Relaxed surfaces of Ag3Al2V3O12 (Ia-3d)

Miller indices refer to the conventional cell with roughly a = 12.2 Å. A slab's termination, or an adsorbate's site, needn't be the most stable one. Unless it was free, the lattice is the bulk crystal's, which may come from another functional.

A (100) slab with AgAl2V5O16 beyond the crystal's formula (Ag22Al16O100V26), relaxed in r2SCAN:
164
Lattice="12.2558 0 0 0 12.2558 0 0 0 28.858" pbc="T T F"
O 6.391 2.943 7.022
O 0.274 9.317 7.025
O 5.57 0.605 8.353
O 11.699 11.652 8.352
V 6.125 2.399 8.475
O 0.67 5.758 8.544
O 6.803 6.506 8.544
V 0.001 9.859 8.477
Ag 1.114 0.564 9.23
O 4.74 3.223 9.209
O 10.869 9.034 9.203
Ag 7.24 11.689 9.229
O 8.821 4.77 9.263
Ag 4.705 6.085 9.317
Ag 10.829 6.171 9.306
O 2.691 7.488 9.269
O 7.583 2.455 9.433
O 1.456 9.804 9.442
O 3.191 1.196 9.531
O 9.319 11.061 9.528
O 10.009 1.484 9.629
O 3.883 10.776 9.632
V 4.497 0.095 9.692
V 10.623 12.164 9.689
V 7.795 6.103 9.764
V 1.663 6.156 9.766
Al 9.218 3.163 9.975
Al 3.092 9.096 9.976
Al 3.113 3.016 10.08
O 2.759 4.799 10.128
O 8.891 7.458 10.132
Al 9.245 9.242 10.082
O 1.28 2.662 10.27
O 7.413 9.594 10.276
O 10.994 3.686 10.363
O 4.871 8.571 10.355
O 5.428 0.434 11.071
O 6.755 5.633 11.106
O 0.626 6.623 11.111
O 11.552 11.827 11.069
V 12.254 3.122 11.332
Ag 6.141 3.231 11.289
Ag 0.005 9.011 11.286
V 6.128 9.132 11.33
O 8.711 3.485 11.702
O 2.594 8.774 11.707
O 3.631 2.594 11.763
O 9.772 9.665 11.76
O 1.744 0.533 12.31
O 11.703 1.814 12.341
O 5.57 10.442 12.329
O 7.877 11.726 12.329
O 0.588 4.361 12.392
O 10.493 5.605 12.392
O 4.37 6.652 12.371
O 6.709 7.893 12.401
Al 12.218 0.046 12.843
Al 0.044 6.127 12.836
Al 6.168 6.123 12.83
Al 6.086 12.205 12.846
Ag 9.116 1.506 12.92
Ag 3.073 4.633 12.908
Ag 9.209 7.62 12.922
V 3.116 7.663 12.95
Ag 3.002 10.745 12.91
V 3.029 1.485 12.952
V 9.226 4.594 12.952
V 9.174 10.772 12.955
O 4.313 0.436 13.442
O 6.549 1.747 13.376
O 5.631 4.349 13.397
O 11.799 7.909 13.409
O 0.462 10.51 13.361
O 7.918 5.595 13.466
O 1.812 6.662 13.459
O 10.462 11.819 13.453
O 2.519 2.49 14.238
O 9.734 3.577 14.231
O 3.638 8.664 14.244
O 8.675 9.751 14.226
V 6.1 3.046 14.43
Ag 12.249 3.07 14.429
V 0.018 9.22 14.428
Ag 6.139 9.181 14.429
O 0.574 0.545 14.62
O 11.743 5.585 14.627
O 5.568 6.645 14.632
O 6.655 11.681 14.614
O 8.658 1.252 15.399
O 7.411 3.52 15.449
O 3.501 4.857 15.405
O 9.724 7.402 15.392
O 2.628 11.007 15.416
O 4.81 2.602 15.497
O 1.317 8.77 15.482
O 10.971 9.689 15.461
V 1.579 0.035 15.906
Ag 4.575 0.062 15.948
V 4.548 6.146 15.903
Ag 7.7 6.111 15.936
V 10.726 6.094 15.906
Ag 1.558 6.203 15.938
V 7.657 12.204 15.908
Al 9.192 3.02 16.022
Al 3.018 3.101 16.015
Al 3.115 9.234 16.012
Al 9.197 9.152 16.028
Ag 10.687 12.247 15.95
O 2.531 1.32 16.548
O 10.958 2.476 16.466
O 1.25 3.617 16.517
O 9.715 4.827 16.466
O 3.593 7.442 16.529
O 7.426 8.611 16.457
O 4.878 9.75 16.529
O 8.668 10.95 16.487
O 5.654 5.548 17.098
O 0.47 11.689 17.095
O 6.546 0.47 17.151
O 11.835 6.609 17.156
V 12.198 3.065 17.526
V 6.188 9.191 17.527
Ag 6.309 3.059 17.572
Ag 12.088 9.179 17.569
O 8.697 2.438 17.747
O 3.493 3.767 17.789
O 9.687 8.565 17.752
O 2.63 9.891 17.787
O 11.634 4.326 18.495
O 6.749 10.449 18.503
O 0.402 1.784 18.588
O 5.726 7.907 18.582
O 10.521 0.305 18.73
O 7.862 6.429 18.726
Al 6.078 6.075 18.776
Al 0.048 12.207 18.778
Al 12.157 6.102 18.882
Al 6.224 12.228 18.882
V 9.164 1.401 19.092
V 9.217 7.525 19.094
V 3.156 4.697 19.169
O 1.58 5.311 19.229
V 2.969 10.823 19.166
O 4.544 11.437 19.226
O 4.259 6.001 19.329
O 1.868 12.129 19.327
O 5.516 1.608 19.416
O 0.609 7.736 19.425
Ag 9.235 10.614 19.541
O 7.832 0.373 19.589
Ag 2.5 1.95 19.628
Ag 9.148 4.49 19.552
O 10.55 6.499 19.595
Ag 3.631 8.08 19.629
O 12.096 10.579 19.649
O 6.286 4.45 19.655
O 9.562 2.394 20.314
O 8.813 8.517 20.314
V 5.46 3.063 20.381
V 0.665 9.194 20.383
O 3.668 3.621 20.506
O 2.459 9.75 20.505
O 6.003 2.79 21.833
O 0.121 8.929 21.836

A (100) slab with Ag2Al4V10O34 beyond the crystal's formula (Ag44Al32O202V52), relaxed in r2SCAN:
330
Lattice="17.3323 0 0 0 17.3323 0 0 0 28.858" pbc="T T F"
O 15.245 6.296 6.945
O 6.759 6.505 7.025
O 6.495 15.284 6.988
O 15.441 16.188 7.231
O 13.969 14.011 7.473
V 14.887 15.146 8.3
O 8.674 16.45 8.312
O 4.649 3.865 8.374
O 13.132 5.084 8.366
V 14.724 6.093 8.418
O 7.813 8.723 8.353
O 3.613 13.422 8.352
V 7.059 15.537 8.435
V 6.982 7.065 8.476
O 0.7 8.383 8.501
O 17.253 0.647 8.68
O 13.031 11.765 8.719
Ag 12.22 13.905 8.735
Ag 13.829 3.074 8.914
Ag 2.934 4.945 8.874
Ag 4.839 11.809 8.9
Ag 16.76 10.005 8.963
O 5.439 7.468 9.221
O 14.279 7.621 9.166
O 7.567 14.02 9.179
O 16.334 14.469 9.241
O 14.495 1.043 9.312
O 7.203 3.426 9.259
O 15.824 11.91 9.32
O 3.328 15.947 9.309
Ag 0.771 16.044 9.273
O 15.846 5.162 9.367
O 1.021 5.771 9.376
O 8.029 5.969 9.426
O 13.68 15.884 9.444
O 5.932 16.507 9.395
O 10.151 14.399 9.47
O 10.405 4.797 9.595
O 11.815 7.137 9.551
O 5.752 9.999 9.569
O 8.126 11.397 9.609
V 9.789 16.102 9.627
O 11.275 16.885 9.576
V 5.497 3.299 9.664
V 11.98 5.446 9.686
V 7.461 9.834 9.673
V 3.168 14.259 9.693
V 16.203 1.126 9.848
V 1.181 7.486 9.795
Ag 7.607 1.072 9.879
O 5.145 1.604 9.946
Al 8.644 4.258 9.941
V 14.141 11.644 9.901
Al 13.041 0.162 9.985
Ag 9.667 7.625 9.974
Al 17.148 13.011 10.004
Al 8.935 13.053 9.96
O 1.426 13.991 10.007
Al 4.317 17.3 10.022
Al 0.025 4.394 10.106
O 2.875 7.759 10.124
Al 12.991 8.514 10.127
Al 4.409 8.743 10.086
O 16.468 2.79 10.235
O 12.142 1.776 10.315
O 9.503 2.599 10.345
O 1.605 3.417 10.344
O 3.353 10.275 10.302
O 0.9 11.486 10.278
O 2.714 0.914 10.378
O 11.456 9.527 10.382
O 14.043 9.98 10.432
O 10.428 12.045 10.387
O 4.192 13.782 11.023
O 8.864 16.51 11.015
O 5.074 4.274 11.051
O 12.83 5.051 11.096
O 0.118 7.907 11.11
O 7.891 8.909 11.054
O 13.751 12.838 11.109
O 16.505 0.032 11.172
Ag 6.299 6.362 11.231
Ag 6.412 14.891 11.191
V 10.826 2.166 11.329
Ag 15.284 6.64 11.291
V 2.126 10.876 11.312
Ag 15.094 15.206 11.28
V 2.161 2.158 11.358
V 10.899 10.79 11.391
O 13.599 0.012 11.721
O 8.019 4.366 11.663
O 16.572 13.098 11.724
O 8.661 13.633 11.657
O 4.397 16.629 11.717
O 17.258 5.093 11.775
O 13.068 7.784 11.79
O 5.069 8.615 11.762
O 10.374 0.821 12.34
O 7.805 1.577 12.323
O 5.206 11.397 12.345
O 0.866 1.637 12.416
O 3.472 2.675 12.397
O 13.855 2.727 12.417
O 11.282 3.463 12.405
O 2.693 5.221 12.376
O 10.255 7.771 12.355
O 1.637 9.588 12.368
O 9.554 10.314 12.402
O 16.472 10.331 12.385
O 2.668 12.154 12.351
O 11.411 13.86 12.383
O 1.602 16.427 12.359
O 12.162 11.303 12.476
Al 4.33 4.301 12.804
Al 0.038 8.681 12.843
Al 4.287 13.029 12.795
Al 13.039 12.957 12.846
Al 8.734 17.293 12.822
Al 17.314 0.015 12.869
Ag 5.437 1.087 12.906
V 7.608 3.203 12.9
Ag 16.216 3.236 12.929
Al 12.941 4.317 12.881
Ag 9.716 5.451 12.855
Ag 3.23 7.565 12.866
Al 8.643 8.724 12.877
Ag 14.144 9.726 12.916
Ag 7.543 11.934 12.869
Ag 1.066 14.115 12.907
V 9.801 14.058 12.918
V 3.213 16.249 12.93
Ag 11.948 16.172 12.934
V 14.044 1.121 12.986
V 1.111 5.446 12.99
V 11.86 7.518 12.982
V 5.427 9.815 12.966
V 16.255 11.923 12.973
O 7.73 7.106 13.332
O 5.921 13.922 13.315
O 7.109 16.403 13.326
O 5.978 3.413 13.393
O 14.543 5.272 13.414
O 5.258 5.908 13.375
O 15.754 7.758 13.413
O 3.404 14.61 13.428
O 13.925 14.588 13.408
O 9.602 15.703 13.409
O 15.682 0.912 13.486
O 12.023 5.885 13.505
O 0.937 7.093 13.497
O 7.075 9.627 13.473
O 14.628 12.089 13.508
O 16.403 15.742 13.454
O 8.673 3.55 14.186
O 0.744 4.341 14.248
O 12.236 8.63 14.222
O 4.333 9.464 14.226
O 0.013 12.281 14.25
O 9.422 13.008 14.203
O 3.565 17.323 14.216
O 12.966 0.749 14.268
Ag 10.833 2.122 14.429
Ag 2.167 2.177 14.429
V 6.508 6.506 14.406
Ag 2.167 10.86 14.429
Ag 10.833 10.855 14.429
V 6.512 15.169 14.372
V 15.157 6.506 14.452
V 15.153 15.169 14.486
O 8.699 0.749 14.59
O 3.589 4.341 14.61
O 9.429 8.63 14.636
O 0 9.464 14.632
O 4.32 12.281 14.608
O 0.768 17.323 14.642
O 12.992 3.55 14.672
O 12.244 13.008 14.655
O 7.037 12.089 15.35
O 5.984 0.912 15.372
O 7.123 5.272 15.444
O 9.642 5.885 15.353
O 3.397 7.093 15.361
O 5.911 7.758 15.445
O 14.59 9.627 15.384
O 0.929 14.61 15.43
O 7.74 14.588 15.45
O 5.263 15.742 15.404
O 12.063 15.703 15.449
O 15.688 3.413 15.465
O 16.408 5.908 15.483
O 13.935 7.106 15.526
O 15.745 13.922 15.543
O 14.557 16.403 15.532
V 7.621 1.121 15.872
Ag 5.45 3.236 15.929
V 3.222 5.446 15.868
V 9.805 7.518 15.876
Ag 7.521 9.726 15.942
V 16.238 9.815 15.892
V 5.41 11.923 15.885
V 11.864 14.058 15.94
V 1.12 16.249 15.928
Ag 9.718 16.172 15.924
Al 4.352 0.015 15.989
Ag 16.228 1.087 15.952
V 14.057 3.203 15.958
Al 8.725 4.317 15.977
Ag 11.95 5.451 16.003
Ag 1.103 7.565 15.992
Al 4.295 8.681 16.015
Al 13.023 8.724 15.981
Ag 14.123 11.934 15.989
Al 8.626 12.957 16.012
Ag 3.267 14.115 15.951
Al 12.931 17.293 16.036
Al 0.003 4.301 16.054
Al 0.046 13.029 16.063
O 3.467 1.637 16.442
O 7.81 2.727 16.441
O 9.504 11.303 16.382
O 11.292 0.821 16.518
O 13.861 1.577 16.535
O 0.861 2.675 16.461
O 10.383 3.463 16.453
O 1.64 5.221 16.482
O 11.41 7.771 16.503
O 2.696 9.588 16.49
O 5.194 10.331 16.473
O 12.112 10.314 16.456
O 16.459 11.397 16.513
O 1.665 12.154 16.507
O 10.254 13.86 16.475
O 2.731 16.427 16.499
O 8.066 0.012 17.137
O 4.408 5.093 17.083
O 8.597 7.784 17.068
O 16.597 8.615 17.096
O 5.093 13.098 17.134
O 17.269 16.629 17.141
O 13.646 4.366 17.195
O 13.004 13.633 17.201
V 2.172 2.158 17.5
V 10.839 2.166 17.529
V 10.766 10.79 17.467
V 2.207 10.876 17.546
Ag 15.367 6.362 17.627
Ag 6.381 6.64 17.567
Ag 6.572 15.206 17.578
O 5.16 0.032 17.686
O 4.215 7.907 17.748
O 7.914 12.838 17.749
Ag 15.253 14.891 17.666
O 16.591 4.274 17.807
O 8.835 5.051 17.762
O 13.774 8.909 17.804
O 0.141 13.782 17.835
O 12.802 16.51 17.843
O 7.622 9.98 18.426
O 1.619 0.914 18.48
O 9.523 1.776 18.543
O 12.162 2.599 18.513
O 2.728 3.417 18.514
O 10.209 9.527 18.475
O 11.237 12.045 18.471
O 5.197 2.79 18.623
O 0.98 10.275 18.556
O 3.433 11.486 18.58
O 1.458 7.759 18.734
Al 8.674 8.514 18.731
Al 4.309 4.394 18.752
Al 17.256 8.743 18.772
Al 0.016 17.3 18.836
Al 8.625 0.162 18.873
O 16.521 1.604 18.912
Al 13.021 4.258 18.917
Ag 11.999 7.625 18.884
Al 4.517 13.011 18.854
Al 12.731 13.053 18.898
O 2.907 13.991 18.851
V 5.463 1.126 19.01
Ag 14.059 1.072 18.979
V 7.525 11.644 18.957
V 3.152 7.486 19.063
V 16.168 3.299 19.194
V 9.685 5.446 19.172
V 14.204 9.834 19.185
O 13.54 11.397 19.249
V 1.165 14.259 19.165
V 11.877 16.102 19.231
O 11.26 4.797 19.263
O 9.85 7.137 19.307
O 15.913 9.999 19.289
O 10.391 16.885 19.282
O 13.637 5.969 19.432
O 11.515 14.399 19.388
O 7.985 15.884 19.414
O 7.171 1.043 19.546
O 5.819 5.162 19.491
O 3.312 5.771 19.482
O 5.841 11.91 19.538
O 1.005 15.947 19.549
O 15.734 16.507 19.463
O 14.463 3.426 19.599
O 16.226 7.468 19.637
O 5.332 14.469 19.617
Ag 3.562 16.044 19.585
O 7.386 7.621 19.692
O 14.098 14.02 19.679
Ag 7.836 3.074 19.944
Ag 4.906 10.005 19.894
Ag 1.399 4.945 19.984
Ag 16.826 11.809 19.958
O 8.635 11.765 20.139
Ag 9.445 13.905 20.123
O 4.412 0.647 20.178
V 6.942 6.093 20.44
V 14.684 7.065 20.382
O 3.633 8.383 20.357
V 14.607 15.537 20.422
O 17.017 3.865 20.484
O 8.534 5.084 20.492
O 13.853 8.723 20.505
O 0.72 13.422 20.506
O 12.992 16.45 20.546
V 6.778 15.146 20.558
O 7.697 14.011 21.385
O 6.224 16.188 21.627
O 14.907 6.505 21.833
O 6.42 6.296 21.913
O 15.171 15.284 21.87

A (100) slab with Ag2Al4V10O34 beyond the crystal's formula (Ag44Al32O202V52, net moment 3.4 μB), relaxed in r2SCAN:
330
Lattice="17.3323 0 0 0 17.3323 0 0 0 28.858" pbc="T T F"
O 15.246 6.29 6.948
O 6.759 6.505 7.027
O 6.5 15.278 6.984
O 15.443 16.181 7.213
O 13.972 14.005 7.473
O 3.618 13.425 8.347
V 14.901 15.159 8.301
O 8.677 16.451 8.309
O 4.647 3.865 8.376
O 13.129 5.082 8.365
V 14.721 6.09 8.421
O 7.81 8.726 8.352
V 7.061 15.538 8.432
V 6.98 7.067 8.478
O 0.703 8.383 8.5
O 17.258 0.604 8.684
O 13.002 11.813 8.723
Ag 12.284 13.931 8.784
Ag 13.84 3.075 8.936
Ag 2.934 4.958 8.866
Ag 16.741 10.003 8.949
Ag 4.835 11.802 8.89
O 5.437 7.47 9.221
O 14.275 7.62 9.165
O 7.585 14.027 9.177
O 16.337 14.492 9.239
O 14.501 1.023 9.309
O 7.202 3.428 9.258
O 15.808 11.93 9.316
Ag 0.793 16.036 9.306
O 3.32 15.95 9.303
O 15.838 5.152 9.37
O 1.014 5.771 9.374
O 8.028 5.971 9.429
O 13.654 15.88 9.404
O 5.927 16.503 9.387
O 11.81 7.135 9.549
O 10.174 14.398 9.465
O 10.404 4.795 9.594
O 5.751 10 9.571
O 8.127 11.4 9.608
V 9.788 16.1 9.623
O 11.271 16.888 9.572
V 5.496 3.301 9.664
V 11.979 5.445 9.685
V 7.46 9.836 9.673
V 3.172 14.259 9.688
V 16.208 1.111 9.847
V 1.178 7.487 9.794
Ag 7.6 1.073 9.885
O 5.146 1.603 9.946
Al 8.642 4.258 9.942
V 14.133 11.659 9.899
Al 13.031 0.168 9.982
Ag 9.662 7.62 9.98
Al 17.143 13.011 10.006
Al 8.946 13.052 9.957
O 1.421 14 9.996
Al 4.314 17.304 10.021
Al 0.025 4.392 10.104
O 2.872 7.757 10.128
Al 12.985 8.513 10.122
Al 4.404 8.743 10.088
O 16.476 2.776 10.213
O 12.145 1.78 10.306
O 9.502 2.597 10.343
O 1.605 3.416 10.347
O 3.348 10.277 10.297
O 0.895 11.496 10.277
O 2.711 0.913 10.374
O 11.45 9.523 10.379
O 14.028 9.995 10.405
O 10.434 12.045 10.384
O 4.193 13.785 11.014
O 8.865 16.505 11.01
O 5.075 4.274 11.052
O 12.832 5.051 11.093
O 0.112 7.908 11.109
O 7.89 8.91 11.052
O 13.759 12.847 11.114
O 16.502 0.023 11.174
Ag 6.294 6.363 11.232
Ag 6.419 14.891 11.187
V 10.826 2.166 11.325
Ag 15.287 6.643 11.29
V 2.122 10.88 11.308
Ag 15.092 15.206 11.299
V 2.159 2.156 11.359
V 10.9 10.788 11.39
O 13.599 -0.001 11.709
O 8.022 4.363 11.666
O 16.566 13.103 11.722
O 8.67 13.634 11.653
O 4.394 16.627 11.711
O 17.255 5.086 11.774
O 13.069 7.791 11.786
O 5.066 8.617 11.762
O 10.373 0.819 12.333
O 7.807 1.575 12.325
O 5.206 11.397 12.343
O 2.67 12.157 12.345
O 0.86 1.633 12.41
O 3.472 2.674 12.394
O 13.854 2.719 12.413
O 11.282 3.462 12.397
O 2.691 5.22 12.375
O 10.257 7.773 12.355
O 1.632 9.594 12.362
O 9.553 10.315 12.4
O 16.466 10.334 12.383
O 11.417 13.86 12.381
O 1.599 16.424 12.355
O 12.168 11.302 12.466
Al 4.327 4.301 12.802
Al 0.037 8.681 12.839
Al 4.289 13.025 12.793
Al 8.734 17.293 12.822
Al 17.317 0.013 12.875
Ag 5.435 1.087 12.906
V 7.61 3.202 12.903
Ag 16.217 3.236 12.941
Al 12.942 4.315 12.879
Ag 9.713 5.452 12.86
Ag 3.229 7.565 12.869
Al 8.642 8.725 12.877
Ag 14.143 9.725 12.912
Ag 7.545 11.933 12.862
Al 13.038 12.955 12.857
Ag 1.068 14.108 12.922
V 9.806 14.056 12.915
V 3.212 16.248 12.927
Ag 11.947 16.174 12.943
V 14.042 1.114 12.978
V 1.109 5.445 12.989
V 11.862 7.519 12.98
V 5.426 9.815 12.966
V 16.253 11.925 12.971
O 7.732 7.105 13.331
O 5.923 13.919 13.306
O 7.109 16.403 13.318
O 5.979 3.413 13.393
O 14.542 5.27 13.413
O 5.259 5.908 13.376
O 15.751 7.759 13.415
O 3.41 14.61 13.421
O 13.924 14.588 13.419
O 9.603 15.702 13.404
O 15.676 0.905 13.482
O 12.023 5.885 13.5
O 0.933 7.092 13.494
O 7.075 9.627 13.472
O 14.626 12.091 13.51
O 16.404 15.74 13.465
O 8.674 3.547 14.191
O 0.744 4.342 14.249
O 12.236 8.627 14.222
O 4.335 9.465 14.229
O 9.426 13.006 14.199
O 3.562 17.322 14.214
O 12.967 0.744 14.264
O 0.008 12.281 14.25
Ag 10.833 2.122 14.429
Ag 2.167 2.183 14.429
V 6.51 6.505 14.406
Ag 10.833 10.842 14.429
Ag 2.167 10.856 14.429
V 6.512 15.168 14.363
V 15.156 6.505 14.452
V 15.154 15.168 14.495
O 8.699 0.744 14.594
O 3.589 4.342 14.609
O 9.43 8.627 14.636
O 17.33 9.465 14.628
O 4.325 12.281 14.608
O 0.771 17.322 14.644
O 12.991 3.547 14.667
O 12.24 13.006 14.659
O 7.039 12.091 15.348
O 5.989 0.905 15.376
O 7.123 5.27 15.445
O 9.642 5.885 15.358
O 3.4 7.092 15.364
O 5.914 7.759 15.443
O 14.59 9.627 15.386
O 0.923 14.61 15.437
O 7.741 14.588 15.439
O 5.261 15.74 15.393
O 15.686 3.413 15.465
O 16.407 5.908 15.482
O 13.934 7.105 15.527
O 12.063 15.702 15.454
O 14.556 16.403 15.54
O 15.742 13.919 15.552
V 7.623 1.114 15.88
Ag 5.449 3.236 15.917
V 3.224 5.445 15.869
V 9.804 7.519 15.878
Ag 7.522 9.725 15.946
V 16.239 9.815 15.892
V 5.413 11.925 15.887
Ag 3.266 14.108 15.936
V 11.859 14.056 15.943
V 1.122 16.248 15.931
Ag 9.718 16.174 15.915
Al 4.348 0.013 15.983
Ag 16.23 1.087 15.952
V 14.056 3.202 15.955
Al 8.724 4.315 15.979
Ag 11.952 5.452 15.998
Ag 1.104 7.565 15.989
Al 4.296 8.681 16.019
Al 13.023 8.725 15.981
Ag 14.121 11.933 15.996
Al 8.628 12.955 16.001
Al 12.931 17.293 16.036
Al 0.006 4.301 16.056
Al 0.044 13.025 16.065
O 3.473 1.633 16.448
O 7.812 2.719 16.445
O 9.497 11.302 16.392
O 11.292 0.819 16.525
O 13.858 1.575 16.533
O 0.861 2.674 16.464
O 10.383 3.462 16.46
O 1.642 5.22 16.483
O 11.409 7.773 16.503
O 2.701 9.594 16.496
O 5.199 10.334 16.475
O 12.112 10.315 16.458
O 16.459 11.397 16.515
O 1.663 12.157 16.513
O 10.248 13.86 16.477
O 2.734 16.424 16.503
O 8.066 -0.001 17.149
O 4.411 5.086 17.084
O 8.596 7.791 17.072
O 16.599 8.617 17.096
O 5.099 13.103 17.136
O 17.271 16.627 17.146
O 13.643 4.363 17.192
O 12.996 13.634 17.205
V 2.174 2.156 17.499
V 10.839 2.166 17.533
V 10.765 10.788 17.468
Ag 15.371 6.363 17.626
Ag 6.378 6.643 17.568
V 2.211 10.88 17.55
Ag 6.574 15.206 17.559
O 5.164 0.023 17.684
O 4.221 7.908 17.749
O 7.906 12.847 17.744
Ag 15.246 14.891 17.671
O 16.591 4.274 17.806
O 8.834 5.051 17.765
O 13.775 8.91 17.806
O 0.14 13.785 17.844
O 12.801 16.505 17.848
O 1.622 0.913 18.484
O 12.163 2.597 18.515
O 2.728 3.416 18.511
O 10.216 9.523 18.479
O 7.637 9.995 18.453
O 11.231 12.045 18.474
O 9.52 1.78 18.552
O 5.189 2.776 18.645
O 0.985 10.277 18.561
O 3.438 11.496 18.581
O 1.461 7.757 18.73
Al 8.68 8.513 18.736
Al 4.308 4.392 18.754
Al 17.261 8.743 18.77
Al 0.019 17.304 18.837
Al 8.634 0.168 18.876
O 16.519 1.603 18.912
Al 13.023 4.258 18.916
Ag 12.004 7.62 18.878
Al 4.522 13.011 18.852
Al 12.719 13.052 18.901
O 2.912 14 18.862
V 5.458 1.111 19.011
Ag 14.065 1.073 18.973
V 7.533 11.659 18.959
V 3.155 7.487 19.064
V 16.17 3.301 19.194
V 9.687 5.445 19.173
V 14.205 9.836 19.185
O 13.539 11.4 19.25
V 1.161 14.259 19.17
V 11.878 16.1 19.235
O 11.262 4.795 19.264
O 9.855 7.135 19.309
O 15.914 10 19.287
O 10.394 16.888 19.286
O 13.638 5.971 19.429
O 11.492 14.398 19.393
O 7.165 1.023 19.549
O 5.827 5.152 19.488
O 3.319 5.771 19.484
O 5.858 11.93 19.542
O 8.011 15.88 19.454
O 15.739 16.503 19.471
O 14.463 3.428 19.6
O 16.228 7.47 19.637
O 5.328 14.492 19.619
O 1.013 15.95 19.555
Ag 3.54 16.036 19.552
O 7.39 7.62 19.693
O 14.08 14.027 19.681
Ag 7.825 3.075 19.922
Ag 4.924 10.003 19.909
Ag 1.399 4.958 19.992
Ag 16.831 11.802 19.968
O 8.664 11.813 20.135
Ag 9.382 13.931 20.074
O 4.408 0.604 20.174
V 6.944 6.09 20.437
V 14.685 7.067 20.38
O 3.63 8.383 20.358
V 14.605 15.538 20.426
O 17.019 3.865 20.482
O 8.536 5.082 20.493
O 13.855 8.726 20.506
O 0.715 13.425 20.511
O 12.988 16.451 20.549
V 6.765 15.159 20.557
O 7.694 14.005 21.385
O 6.222 16.181 21.645
O 14.907 6.505 21.831
O 6.419 6.29 21.91
O 15.165 15.278 21.874
